Relaxed point defects in PbTiO3 (P4mm)

Each is one defect in a periodic cell, named by the atoms that it adds and removes. Nearby atoms may have rearranged, and its site needn't be the most stable one. Unless it was free, the lattice is the bulk crystal's, which may come from another functional.

O in place of one Ti atom (O37Pb12Ti11, charge +1, atomic moments summing to 0.9 μB), loosely relaxed in r2SCAN+rVV10:
60
Lattice="-3.875 -7.7499 -4.2124 3.875 -7.7499 4.2124 -7.7499 3.875 4.2124" pbc="T T T"
O -4.015 -5.749 -2.575
Ti -5.874 -5.839 -2.235
O -1.417 -5.841 -0.744
O -1.706 -13.286 -0.543
O -1.464 -10.111 -0.496
O -5.864 -5.768 -0.468
O -1.885 -1.895 -0.339
Pb -3.834 -7.737 -0.072
Pb -3.861 -3.911 -0.063
Pb -3.85 -11.587 0.003
Pb -7.873 -3.947 -0.03
Pb -11.434 -3.676 0.171
Pb -0.027 -11.712 0.363
O -5.763 -7.759 1.317
O -7.73 -5.934 1.376
O -3.874 -9.653 1.542
O -1.962 -7.725 1.5
O -3.853 -5.821 1.468
O -5.905 -3.877 1.504
O -1.969 -3.947 1.517
O -7.932 -1.894 1.54
O -9.651 -4.17 1.599
O -3.892 -1.988 1.589
O -5.826 -0.016 1.601
O -1.926 -11.569 1.692
Ti -5.841 -5.836 1.743
O -0.002 -5.817 1.713
O -1.951 -0.013 1.67
Ti -5.907 -9.634 1.764
O -0.036 -9.557 1.794
O 0.041 -2.095 1.751
Ti -9.579 -5.956 1.913
Ti -1.852 -1.99 1.892
Ti -5.754 -1.947 1.865
Ti -1.98 -9.632 2.047
Ti -1.909 -5.823 2.018
O -9.208 -1.927 2.16
O -6.205 -9.298 3.527
O -5.981 -5.921 3.532
O -5.912 -2.023 3.632
O -5.848 1.896 3.649
O -1.957 -2.056 3.685
O -2.063 -9.614 3.819
O -2 -5.816 3.778
Pb -3.895 -0.038 3.983
Pb -3.906 -3.862 4.136
Pb -7.681 0.069 4.131
Pb -0.041 -7.756 4.237
Pb -4.19 -7.679 4.152
Pb -7.681 -4.02 4.181
O -3.911 -1.939 5.568
O -5.798 -0.075 5.561
O -5.971 -7.475 5.692
O -0.026 -5.785 5.741
O -3.936 -5.814 5.798
O -5.8 -3.839 5.797
O -1.966 -3.842 5.84
Ti -2.007 -5.803 6.081
Ti -5.814 -1.902 6.105
Ti -5.815 -5.683 6.31

O in place of one Ti atom (O37Pb12Ti11, charge -1, atomic moments summing to 0.9 μB), loosely relaxed in r2SCAN+rVV10:
60
Lattice="-3.875 -7.7499 -4.2124 3.875 -7.7499 4.2124 -7.7499 3.875 4.2124" pbc="T T T"
O -4.031 -5.816 -2.653
Ti -5.831 -5.804 -2.263
O -1.467 -6.488 -1.11
O -1.844 -9.617 -0.484
O -5.842 -5.855 -0.468
O -1.867 -5.54 -0.365
O -1.912 -1.978 -0.419
Pb -3.92 -7.76 -0.094
Pb -3.947 -3.809 -0.107
Pb -7.933 -3.734 -0.032
Pb 0.127 -7.833 0.147
O -1.916 -7.697 1.448
O -9.716 -4.093 1.366
O -5.798 -3.877 1.427
O -7.617 -1.923 1.387
O -3.869 -9.621 1.495
O -5.815 -7.728 1.516
O -7.758 -5.88 1.493
O -0.02 -5.876 1.541
O -3.877 -5.815 1.544
O -3.869 -1.992 1.537
O -1.963 -11.581 1.599
O 0.021 -9.576 1.591
O -1.941 -3.903 1.628
O -0.005 -2.014 1.62
O -5.766 -0.013 1.581
O -1.997 -0.014 1.609
Ti -5.847 -9.678 1.762
Ti -5.858 -5.776 1.787
Ti -1.96 -9.666 1.852
Ti -9.656 -5.83 1.933
Ti -5.841 -1.953 1.871
Ti -1.936 -1.939 1.894
Ti -1.973 -5.791 1.975
O -5.824 -9.665 3.543
O -1.871 -9.63 3.628
O -5.972 -5.557 3.606
O -5.844 1.827 3.622
O -1.926 -5.838 3.746
O 1.872 -5.762 3.667
O -5.944 -2.118 3.674
O -1.94 -1.909 3.696
Pb -3.919 -3.882 4.118
Pb -3.895 0.057 4.095
Pb -0.013 -7.752 4.187
Pb 0.034 -3.888 4.17
Pb -7.692 0.115 4.162
Pb -7.658 -11.461 4.289
Pb -7.606 -7.901 4.319
Pb -4.052 -7.879 4.264
O -5.814 -7.569 5.734
O -0.017 -5.79 5.729
O -1.907 -3.863 5.722
O -3.907 -1.943 5.716
O -5.834 -0.032 5.698
O -3.878 -5.746 5.76
O -5.82 -3.857 5.767
Ti -1.949 -5.818 6.057
Ti -5.816 -1.907 6.11
Ti -5.755 -5.807 6.219

O in place of one Ti atom (O37Pb12Ti11, charge -3, atomic moments summing to 0.9 μB), loosely relaxed in r2SCAN+rVV10:
60
Lattice="-3.875 -7.7499 -4.2124 3.875 -7.7499 4.2124 -7.7499 3.875 4.2124" pbc="T T T"
O -4.042 -5.819 -2.686
Ti -5.84 -5.803 -2.263
O -1.89 -6.389 -1.099
O -1.942 -9.654 -0.49
O -5.827 -5.823 -0.469
O -1.94 -1.984 -0.476
O -1.945 -5.364 -0.21
Pb -3.846 -7.75 -0.097
Pb -3.954 -3.804 -0.1
Pb -7.913 -3.726 0.04
Pb -11.518 -3.731 0.071
O -9.701 -4.108 1.386
O -3.87 -9.657 1.511
O -5.81 -7.749 1.537
O -1.94 -7.712 1.481
O -0.015 -5.826 1.541
O -5.763 -3.884 1.544
O -3.853 -1.958 1.505
O -7.587 -1.93 1.468
O -5.738 -0.002 1.547
O -1.957 -11.596 1.578
O 0.003 -9.615 1.556
O -7.741 -5.861 1.579
O -3.874 -5.838 1.557
O -0.022 -1.994 1.58
O -1.995 -0.004 1.591
O -1.962 -3.869 1.704
Ti -5.827 -9.681 1.766
Ti -1.939 -9.667 1.841
Ti -9.67 -5.856 1.921
Ti -5.812 -5.813 1.863
Ti -1.961 -5.796 1.939
Ti -5.806 -1.937 1.898
Ti -1.938 -1.944 1.9
O -5.812 -9.7 3.554
O -1.863 -9.658 3.622
O 1.883 -5.787 3.634
O -5.797 -5.738 3.647
O -5.796 1.847 3.607
O -1.92 -5.839 3.736
O -5.809 -1.947 3.698
O -1.95 -1.89 3.698
Pb -7.73 -3.925 4.137
Pb -3.912 -3.91 4.141
Pb 0.043 -3.907 4.148
Pb -3.894 0.047 4.143
Pb -7.726 0.084 4.093
Pb 0.01 -7.743 4.159
Pb -7.599 -7.919 4.299
Pb -4.034 -7.894 4.264
O -5.808 -7.589 5.717
O -0.007 -5.782 5.707
O -5.795 -3.856 5.728
O -1.914 -3.87 5.707
O -3.885 -1.933 5.727
O -5.819 -0.026 5.702
O -3.866 -5.779 5.773
Ti -1.945 -5.819 6.038
Ti -5.81 -5.801 6.146
Ti -5.833 -1.94 6.066

O in place of one Pb atom (O37Pb11Ti12, charge -2), loosely relaxed in r2SCAN+rVV10:
60
Lattice="-3.875 -7.7499 -4.2124 3.875 -7.7499 4.2124 -7.7499 3.875 4.2124" pbc="T T T"
O -3.843 -5.713 -2.517
Ti -5.754 -5.854 -2.323
O -1.87 -9.725 -0.515
O -5.801 -5.876 -0.524
O -1.851 -5.799 -0.51
O -1.911 -2.249 -0.377
Pb -3.81 -11.59 0.001
Pb 0.013 -11.608 0.017
Pb -3.912 -7.79 -0.002
Pb -7.753 -3.904 -0.003
Pb -3.813 -3.909 -0.037
O -1.896 -7.762 1.53
O -3.858 -1.962 1.541
O -3.861 -9.659 1.625
O -5.798 -7.79 1.565
O -3.845 -5.866 1.566
O -7.72 -5.838 1.559
O -5.804 -3.896 1.568
O -1.922 -3.943 1.645
O -7.72 -1.923 1.558
O -5.783 0.036 1.623
O -1.959 0.009 1.564
O -1.906 -11.567 1.68
O 0.079 -9.625 1.674
O 0.077 -5.883 1.658
O -9.571 -3.884 1.696
O 0.035 -2.036 1.668
Ti -1.867 -1.878 1.811
Ti -9.71 -5.789 1.882
Ti -5.804 -5.827 1.904
Ti -1.905 -5.821 1.929
Ti -9.712 -1.987 1.888
Ti -5.792 -1.94 1.891
Ti -5.826 -9.705 2.015
Ti -1.909 -9.68 1.978
O 2.162 -7.756 2.641
O -1.948 -1.916 3.629
O -5.783 -5.876 3.664
O -1.921 -5.839 3.718
O -5.762 -1.911 3.658
O -5.783 -9.648 3.78
O -1.915 -9.628 3.752
O 1.93 -5.502 3.829
O -5.767 1.923 3.775
Pb -7.847 -3.887 4.106
Pb -3.674 -3.827 4.089
Pb -3.894 -7.72 4.223
Pb -0.035 -7.696 4.231
Pb -7.716 -0.033 4.188
Pb -3.862 -0.03 4.168
O -5.733 -3.872 5.398
O -5.739 -7.733 5.827
O -3.85 -5.799 5.81
O 0.005 -5.76 5.822
O -1.914 -3.855 5.803
O -3.852 -1.945 5.803
O -5.749 -0.028 5.807
Ti -1.94 -5.782 6.22
Ti -5.746 -5.846 6.264
Ti -5.755 -1.899 6.256

O in place of one Pb atom (O37Pb11Ti12, charge -4), loosely relaxed in r2SCAN+rVV10:
60
Lattice="-3.875 -7.7499 -4.2124 3.875 -7.7499 4.2124 -7.7499 3.875 4.2124" pbc="T T T"
O -3.878 -5.805 -2.506
Ti -5.738 -5.837 -2.321
O -1.878 -9.757 -0.52
O -5.827 -5.835 -0.514
O -1.877 -5.829 -0.498
O -2.011 -2.156 -0.254
Pb -3.76 -11.606 -0.07
Pb -3.689 -3.832 -0.134
Pb -3.854 -7.791 -0.031
Pb -7.808 -3.912 -0.027
O -5.807 -7.806 1.474
O -1.936 -7.766 1.529
O -7.745 -5.871 1.498
O -3.86 -5.886 1.533
O -7.752 -1.962 1.509
O -3.865 -9.672 1.57
O -1.994 -3.952 1.636
O -9.586 -3.939 1.633
O -5.84 -3.901 1.557
O -3.91 -1.968 1.566
O -5.823 0.051 1.552
O -1.932 -11.579 1.693
O 0.04 -9.608 1.688
O 0.05 -5.856 1.676
O 0.017 -2.052 1.709
O -2.048 -0.004 1.681
Ti -5.791 -5.833 1.775
Ti -5.823 -1.96 1.799
Ti -1.851 -1.882 1.802
Ti -5.794 -9.718 1.931
Ti -9.694 -5.844 1.876
Ti -1.886 -5.835 1.919
Ti -9.721 -1.993 1.898
Ti -1.864 -9.679 1.978
O 2.876 -7.635 3.191
O -5.838 -5.933 3.546
O -2.006 -2.003 3.643
O -5.836 -1.842 3.569
O -5.787 -9.664 3.692
O -1.935 -5.833 3.707
O -1.923 -9.626 3.756
O -5.819 1.876 3.756
O 1.789 -5.562 3.903
Pb -3.726 -3.775 3.998
Pb -7.789 -3.936 4.082
Pb -4.014 -7.676 4.249
Pb -3.893 -0.072 4.152
Pb -0.037 -7.675 4.299
Pb -7.593 -7.604 4.326
Pb -7.604 -0.155 4.254
O -5.908 -3.791 5.307
O -3.862 -1.931 5.707
O -5.784 -7.865 5.795
O -3.875 -5.79 5.791
O -0.041 -5.774 5.847
O -1.957 -3.874 5.783
O -5.768 -0.083 5.809
Ti -1.935 -5.775 6.198
Ti -5.646 -2.156 6.376
Ti -5.474 -5.197 6.556

O in place of one Pb atom (O37Pb11Ti12, charge +1, atomic moments summing to 0.9 μB), loosely relaxed in r2SCAN+rVV10:
60
Lattice="-3.875 -7.7499 -4.2124 3.875 -7.7499 4.2124 -7.7499 3.875 4.2124" pbc="T T T"
O -3.877 -5.683 -2.575
Ti -5.801 -5.745 -2.42
O -5.82 -5.973 -0.632
O -1.901 -9.764 -0.466
O -1.956 -5.82 -0.508
O -1.745 -1.666 -0.453
Pb -3.96 -3.971 -0.071
Pb -7.774 -7.708 0.016
Pb -3.954 -7.748 -0.038
Pb -7.85 -3.901 0.034
O -1.749 -0.098 1.215
O -3.913 -5.834 1.549
O -0.009 -5.758 1.542
O -5.785 -3.905 1.545
O -2.019 -3.885 1.511
O -3.861 -1.876 1.529
O -1.991 -11.619 1.643
O 0.008 -9.705 1.64
O -3.89 -9.647 1.588
O -5.819 -7.751 1.631
O -1.912 -7.74 1.552
O -7.721 -5.823 1.609
O -7.739 -1.953 1.592
O -5.843 0.01 1.553
O -9.64 -3.898 1.696
O -0.012 -2.123 1.765
Ti -1.959 -9.662 1.901
Ti -9.771 -5.786 1.945
Ti -1.962 -5.821 1.872
Ti -1.956 -2.064 1.924
Ti -9.755 -1.985 1.901
Ti -5.812 -1.945 1.898
Ti -5.832 -9.706 2.02
Ti -5.842 -5.833 1.993
O -1.955 -9.625 3.697
O -1.903 -5.811 3.654
O -5.787 -1.922 3.679
O -2.004 -1.905 3.693
O -5.761 1.886 3.745
O -5.752 -9.639 3.792
O -5.836 -5.808 3.811
O 1.86 -5.646 3.756
O 2.762 -8.173 4.139
Pb -0.176 -7.724 4.132
Pb -7.809 -3.79 4.144
Pb -7.786 -7.788 4.151
Pb -3.873 -7.813 4.208
Pb -3.851 -3.8 4.248
Pb -0.023 -3.845 4.173
Pb -7.675 0.017 4.174
O -5.849 -3.842 5.748
O -0.004 -5.905 5.773
O -3.858 -5.748 5.767
O -1.876 -3.867 5.819
O -5.76 -0.025 5.758
O -5.75 -7.684 5.902
Ti -5.796 -5.782 5.9
O -3.871 -1.954 5.855
Ti -1.953 -5.787 6.182
Ti -5.809 -1.931 6.194

Ti in place of one O atom (O35Pb12Ti13, charge +2), loosely relaxed in r2SCAN+rVV10:
60
Lattice="-3.875 -7.7499 -4.2124 3.875 -7.7499 4.2124 -7.7499 3.875 4.2124" pbc="T T T"
O -3.74 -9.317 -2.566
O -3.724 -6.193 -2.56
Ti -5.783 -5.882 -2.23
O -1.984 -2.033 -0.66
O -5.753 -5.923 -0.436
O -1.946 -9.747 -0.302
O -1.914 -5.735 -0.318
Pb -0.085 -3.692 -0.092
Pb -7.611 -7.783 -0.016
Pb -3.836 -7.755 0.015
Pb -7.477 -3.861 -0.026
Pb -3.846 -3.785 0.01
Ti -10.484 -3.876 0.825
O -0.012 -9.709 1.509
O -0.015 -5.811 1.519
O -2.042 0.011 1.479
O -1.915 -7.77 1.64
O -1.743 -11.741 1.659
O -3.844 -9.824 1.733
O -7.69 -5.844 1.693
O -3.832 -5.757 1.674
O -5.775 -3.873 1.666
O -1.765 -3.769 1.662
O -3.826 -1.958 1.661
O -7.683 -1.908 1.662
O -5.75 0.045 1.681
O -5.73 -7.804 1.766
Ti -1.928 -9.721 1.896
Ti -1.912 -5.798 1.887
Ti -5.795 -9.769 1.971
Ti -5.754 -5.853 1.991
Ti -5.755 -1.919 1.998
Ti -1.884 -1.859 1.975
Ti -9.554 -5.938 2.11
Ti -9.545 -1.816 2.092
Pb 3.063 -7.752 3.37
O 1.883 -5.736 3.561
O -1.85 -9.698 3.736
O -1.874 -5.847 3.709
O -5.888 -10.138 3.763
O -5.732 -5.807 3.775
O -5.761 -1.922 3.777
O -1.885 -1.788 3.759
O -5.883 2.388 3.77
Pb -7.82 -7.954 4.112
Pb -7.836 -3.882 4.089
Pb -3.846 -3.895 4.064
Pb -3.741 -7.718 4.162
Pb -0.162 -7.728 4.193
Pb 0.019 -3.961 4.184
O -5.878 -7.793 5.625
O -1.96 -3.875 5.636
O -5.848 -3.879 5.708
O -5.907 0.038 5.666
O -3.858 -5.82 5.803
O -3.869 -1.917 5.81
Ti -5.928 -5.929 5.889
O 0.026 -5.725 5.908
Ti -5.915 -1.823 5.893
Ti -1.937 -5.716 6.19

Ti in place of one O atom (O35Pb12Ti13, charge +4), loosely relaxed in r2SCAN+rVV10:
60
Lattice="-3.875 -7.7499 -4.2124 3.875 -7.7499 4.2124 -7.7499 3.875 4.2124" pbc="T T T"
O -3.873 -5.775 -2.629
Ti -5.86 -5.752 -2.387
O -1.928 -9.549 -0.665
O -1.922 -5.965 -0.66
O -5.794 -5.826 -0.526
Pb -4.585 -7.804 -0.416
O -1.941 -1.921 -0.426
Ti -1.937 -7.757 -0.254
Pb -3.917 -3.96 -0.084
Pb -3.916 -11.539 -0.021
Pb -7.786 -3.935 0.029
O -5.809 -7.789 1.522
O -1.907 -7.761 1.54
O -1.933 -3.909 1.523
O -3.875 -1.949 1.525
O -1.93 -11.592 1.565
O -0.007 -9.699 1.646
Ti -9.704 -5.959 1.64
O -7.751 -5.858 1.567
O -3.847 -5.832 1.593
O -0.001 -5.817 1.626
O -5.856 -3.901 1.646
O 0.004 -1.96 1.55
O -7.75 -1.911 1.576
Ti -9.711 -1.789 1.641
O -5.784 0.025 1.594
O -3.867 -9.689 1.653
Ti -1.975 -1.993 1.735
O -1.891 0.004 1.656
Ti -5.767 -5.859 1.832
Ti -5.819 -1.88 1.754
Ti -1.962 -9.76 2.041
Ti -5.79 -9.68 2.021
Ti -1.92 -5.733 1.992
O -5.794 -1.956 3.632
O -1.946 -1.955 3.615
O -5.804 -5.831 3.664
O -1.937 -9.721 3.807
O -5.817 -9.634 3.819
O -1.934 -5.764 3.764
O 1.922 -5.819 3.805
O -5.81 1.908 3.793
Pb -7.011 -3.856 3.864
Pb -7.791 -7.584 4.116
Pb -3.862 -7.58 4.137
Pb -7.771 -0.153 4.084
Pb -4.002 -0.173 4.106
Pb -7.719 -11.616 4.204
Pb -0.007 -7.687 4.154
Pb -3.703 -3.82 4.229
O -5.783 -7.686 5.8
O -3.856 -5.804 5.841
O -0.007 -5.787 5.806
O -5.779 -3.874 5.779
O -3.864 -1.933 5.844
O -5.811 -0.073 5.772
O -1.918 -3.853 5.851
Ti -5.849 -5.78 6.219
Ti -1.956 -5.798 6.18
Ti -5.826 -1.972 6.239

Ti in place of one O atom (O35Pb12Ti13, charge +6), loosely relaxed in r2SCAN+rVV10:
60
Lattice="-3.875 -7.7499 -4.2124 3.875 -7.7499 4.2124 -7.7499 3.875 4.2124" pbc="T T T"
O -3.832 -5.882 -2.655
Ti -5.831 -5.804 -2.385
O -1.905 -9.394 -0.715
O -1.912 -6.08 -0.721
O -5.754 -5.803 -0.518
Pb -4.497 -7.864 -0.437
O -1.944 -1.819 -0.444
Pb -7.626 -4.018 -0.151
Pb -3.885 -3.985 -0.061
Pb -3.906 -11.544 0.017
Ti -1.851 -7.734 -0.001
O -5.822 -7.791 1.5
O -1.883 -3.872 1.521
O -1.904 -11.613 1.569
O -0.032 -9.696 1.621
Ti -9.723 -6.038 1.591
O -3.81 -5.828 1.624
O -0.042 -5.828 1.596
O -7.786 -5.749 1.56
O -5.797 -3.917 1.644
O -7.788 -2.045 1.584
O -3.869 -1.934 1.554
O 0.053 -1.776 1.573
Ti -9.705 -1.707 1.588
O -5.836 0.026 1.631
O -3.853 -9.7 1.674
Ti -1.989 -1.974 1.734
Ti -5.832 -1.88 1.744
O -1.936 0.021 1.674
O -1.931 -7.754 1.777
Ti -5.747 -5.9 1.799
Ti -5.792 -9.691 2.028
Ti -1.959 -9.796 2.1
Ti -1.92 -5.676 2.079
O -5.811 -5.876 3.645
O -5.818 -1.946 3.633
O -1.947 -1.933 3.616
Pb -6.991 -3.897 3.708
O -5.806 -9.705 3.838
O 1.895 -5.89 3.77
O -5.823 2.023 3.826
O -1.922 -9.79 3.863
O -1.927 -5.722 3.851
Pb -7.79 -0.224 4.026
Pb -7.843 -7.563 4.079
Pb -3.849 -7.53 4.105
Pb -3.952 -0.222 4.067
Pb -0.037 -7.676 4.163
Pb -3.727 -3.801 4.226
O -5.803 -3.875 5.735
O -5.86 -0.069 5.803
O -5.788 -7.683 5.85
O -3.877 -5.771 5.85
O -0.01 -5.759 5.86
O -1.923 -3.832 5.864
O -3.885 -1.929 5.855
Ti -1.969 -5.785 6.185
Ti -5.89 -5.744 6.194
Ti -5.872 -2.004 6.195
Pb -3.995 -3.88 8.236

Ti in place of one O atom (O35Pb12Ti13, charge +3, atomic moments summing to 0.9 μB), loosely relaxed in r2SCAN+rVV10:
60
Lattice="-3.875 -7.7499 -4.2124 3.875 -7.7499 4.2124 -7.7499 3.875 4.2124" pbc="T T T"
O -3.699 -9.275 -2.569
O -3.688 -6.222 -2.566
Ti -5.807 -5.882 -2.227
O -1.992 -2.03 -0.666
O -5.753 -5.928 -0.436
O -9.741 -5.357 -0.427
O -1.927 -9.798 -0.324
O -1.899 -5.691 -0.336
Pb -7.452 -3.867 -0.055
Pb -7.617 -7.788 -0.018
Pb -3.858 -7.758 0.018
Pb -3.85 -3.784 0.012
Ti -10.492 -3.871 0.777
O -0.013 -9.722 1.496
O -0.014 -5.799 1.512
O -2.031 0.012 1.472
O -1.906 -7.771 1.62
O -1.74 -11.749 1.666
O -3.847 -9.818 1.719
O -7.696 -5.837 1.704
O -3.827 -5.758 1.667
O -5.772 -3.872 1.674
O -1.755 -3.759 1.665
O -3.828 -1.953 1.672
O -7.694 -1.924 1.671
O -5.761 0.044 1.688
O -5.727 -7.805 1.765
Ti -1.93 -9.717 1.9
Ti -1.916 -5.799 1.893
Ti -5.802 -9.772 1.973
Ti -5.752 -5.854 1.994
Ti -5.764 -1.92 2.009
Ti -1.904 -1.856 1.975
Ti -9.549 -5.948 2.109
Ti -9.542 -1.802 2.095
Pb 3.02 -7.752 3.371
O 1.88 -5.734 3.556
O -1.852 -9.692 3.73
O -1.881 -5.852 3.708
O -5.861 -10.151 3.778
O -5.724 -5.818 3.779
O -5.762 -1.913 3.786
O -1.879 -1.786 3.754
Pb -7.821 -7.953 4.12
Pb -7.824 -3.882 4.091
Pb -3.845 -3.895 4.061
Pb -7.83 0.186 4.124
Pb -3.745 -7.714 4.156
Pb -0.179 -7.728 4.203
Pb 0.004 -3.96 4.18
O -1.961 -3.876 5.642
O -5.865 -7.801 5.652
O -5.865 -3.878 5.698
O -5.896 0.049 5.689
O -3.857 -5.814 5.809
O -3.86 -1.919 5.813
Ti -5.936 -5.925 5.889
O 0.019 -5.733 5.914
Ti -5.925 -1.829 5.897
Ti -1.952 -5.716 6.197

Ti in place of one O atom (O35Pb12Ti13, charge +5, atomic moments summing to 0.8 μB), loosely relaxed in r2SCAN+rVV10:
60
Lattice="-3.875 -7.7499 -4.2124 3.875 -7.7499 4.2124 -7.7499 3.875 4.2124" pbc="T T T"
O -3.837 -5.892 -2.647
Ti -5.838 -5.788 -2.397
O -1.903 -9.438 -0.718
O -1.908 -6.047 -0.72
O -5.787 -5.772 -0.537
Pb -4.541 -7.837 -0.415
O -1.935 -1.882 -0.441
Pb -7.615 -3.998 -0.134
Pb -3.887 -3.984 -0.066
Pb -3.916 -11.534 0.006
Ti -1.89 -7.74 -0.03
O -1.892 -3.886 1.512
O -3.874 -1.942 1.536
O -1.901 -11.606 1.564
O -0.015 -9.703 1.624
O -5.831 -7.799 1.556
Ti -9.72 -6.034 1.607
O -7.779 -5.751 1.554
O -3.817 -5.835 1.604
O -0.022 -5.808 1.613
O -5.794 -3.912 1.611
O -7.78 -2.033 1.581
O 0.043 -1.794 1.569
Ti -9.705 -1.711 1.605
O -5.823 0.028 1.604
O -1.957 0.014 1.613
O -3.859 -9.707 1.677
Ti -1.987 -1.983 1.738
O -1.915 -7.754 1.766
Ti -5.753 -5.889 1.81
Ti -5.825 -1.885 1.754
Ti -5.797 -9.69 2.035
Ti -1.952 -9.78 2.081
Ti -1.921 -5.691 2.059
O -5.79 -5.904 3.643
O -1.975 -1.994 3.607
O -5.789 -1.884 3.632
O -1.922 -9.774 3.842
O -5.816 -9.724 3.846
O 1.909 -5.835 3.786
O -1.939 -5.716 3.83
Pb -6.981 -3.881 3.792
O -5.825 1.995 3.82
Pb -7.788 -0.221 4.03
Pb -7.822 -7.55 4.07
Pb -3.848 -7.548 4.092
Pb -3.949 -0.206 4.063
Pb -0.037 -7.683 4.165
Pb -3.734 -3.799 4.215
O -5.787 -7.687 5.829
O -3.875 -5.792 5.845
O -0.015 -5.755 5.838
O -5.777 -3.869 5.842
O -5.84 -0.061 5.803
O -1.937 -3.844 5.861
O -3.883 -1.926 5.852
Ti -5.874 -5.755 6.203
Ti -1.97 -5.789 6.186
Ti -5.859 -1.987 6.218
Pb -4.006 -3.875 8.252

Ti in place of one Pb atom (O36Pb11Ti13, charge +2), loosely relaxed in r2SCAN+rVV10:
60
Lattice="-3.875 -7.7499 -4.2124 3.875 -7.7499 4.2124 -7.7499 3.875 4.2124" pbc="T T T"
Ti -3.672 -7.524 -3.491
O -3.827 -5.916 -2.531
Ti -5.882 -5.78 -2.313
O -2.016 -9.754 -0.522
O -5.879 -5.876 -0.522
O -1.993 -2.007 -0.523
O -1.839 -5.708 -0.416
Pb -7.715 -3.921 -0.07
Pb -3.894 -3.87 -0.06
Pb -3.956 -7.825 0.063
O 0.074 -1.676 1.328
O -1.683 0.067 1.336
O -0.013 -9.685 1.54
O -5.783 -3.863 1.532
O -7.773 -1.958 1.522
O -5.836 0.008 1.545
O -1.876 -11.651 1.61
O -1.944 -7.764 1.579
O -3.868 -5.781 1.586
O 0.035 -5.835 1.627
O -7.769 -5.743 1.603
O -1.812 -3.823 1.614
O -3.828 -1.845 1.586
O -3.939 -9.742 1.707
O -5.843 -7.804 1.697
O -9.784 -3.825 1.657
Ti -1.921 -1.926 1.798
Ti -1.965 -9.682 1.933
Ti -9.652 -5.864 1.907
Ti -5.804 -5.838 1.911
Ti -1.912 -5.812 1.88
Ti -5.801 -1.934 1.872
Ti -5.963 -9.834 1.953
Ti -9.584 -1.837 2.036
O -5.859 -1.929 3.648
O -1.809 -1.828 3.58
O -6.417 -10.285 3.677
O -1.879 -9.668 3.713
O -1.962 -5.875 3.669
O -5.799 -5.772 3.689
O 2.092 -5.785 3.693
O -5.758 2.033 3.661
Pb -7.79 -7.698 4.148
Pb -3.821 -7.681 4.13
Pb -0.012 -7.736 4.081
Pb -3.931 -3.914 4.084
Pb -0.046 -3.859 4.124
Pb -7.688 0.021 4.127
Pb -3.876 -0.032 4.117
Pb -7.731 -3.892 4.186
O -1.95 -3.898 5.606
O -3.89 -1.929 5.6
O -5.846 -7.779 5.737
O 0.015 -5.854 5.746
O -3.893 -5.844 5.759
O -5.8 -3.885 5.781
O -5.837 0.023 5.769
Ti -5.822 -5.8 6.139
Ti -1.975 -5.811 6.107
Ti -5.795 -1.974 6.143

Ti in place of one Pb atom (O36Pb11Ti13, charge +1, atomic moments summing to 0.9 μB), loosely relaxed in r2SCAN+rVV10:
60
Lattice="-3.875 -7.7499 -4.2124 3.875 -7.7499 4.2124 -7.7499 3.875 4.2124" pbc="T T T"
Ti -3.742 -7.605 -3.593
O -3.851 -5.863 -2.589
Ti -5.852 -5.782 -2.302
O -2.01 -9.733 -0.517
O -5.846 -5.876 -0.515
O -1.874 -5.743 -0.452
O -1.984 -1.999 -0.528
Pb -7.768 -3.895 -0.051
Pb -3.892 -3.855 -0.053
Pb -3.943 -7.812 0.037
O 0.041 -1.764 1.386
O -1.77 0.034 1.392
O -0.008 -9.681 1.547
O -5.795 -3.869 1.54
O -7.771 -1.948 1.524
O -1.894 -11.642 1.599
O -1.942 -7.764 1.561
O -7.764 -5.772 1.587
O -3.87 -5.791 1.574
O 0.027 -5.841 1.616
O -9.734 -3.85 1.607
O -1.846 -3.846 1.6
O -3.847 -1.875 1.583
O -5.835 0.007 1.558
O -3.917 -9.736 1.688
O -5.835 -7.788 1.675
Ti -1.928 -1.93 1.825
Ti -1.958 -9.677 1.929
Ti -9.656 -5.846 1.915
Ti -5.799 -5.826 1.912
Ti -1.914 -5.809 1.876
Ti -5.811 -1.932 1.879
Ti -5.915 -9.79 1.969
Ti -9.633 -1.88 1.988
O -1.83 -1.843 3.602
O -6.232 -10.105 3.707
O -1.886 -9.669 3.71
O -1.953 -5.866 3.664
O -5.801 -5.775 3.689
O 2.073 -5.809 3.688
O -5.848 -1.934 3.656
O -5.797 2.038 3.665
Pb -3.825 -7.686 4.138
Pb 0.006 -7.726 4.11
Pb -3.913 -3.899 4.096
Pb -0.033 -3.863 4.148
Pb -7.706 0.022 4.133
Pb -3.868 -0.021 4.146
Pb -7.766 -7.749 4.168
Pb -7.73 -3.893 4.178
O -1.946 -3.89 5.634
O -3.882 -1.928 5.63
O -5.831 -7.772 5.738
O -3.888 -5.839 5.749
O 0.014 -5.842 5.756
O -5.798 -3.886 5.771
O -5.837 0.017 5.765
Ti -5.818 -5.807 6.13
Ti -1.973 -5.801 6.11
Ti -5.791 -1.974 6.135
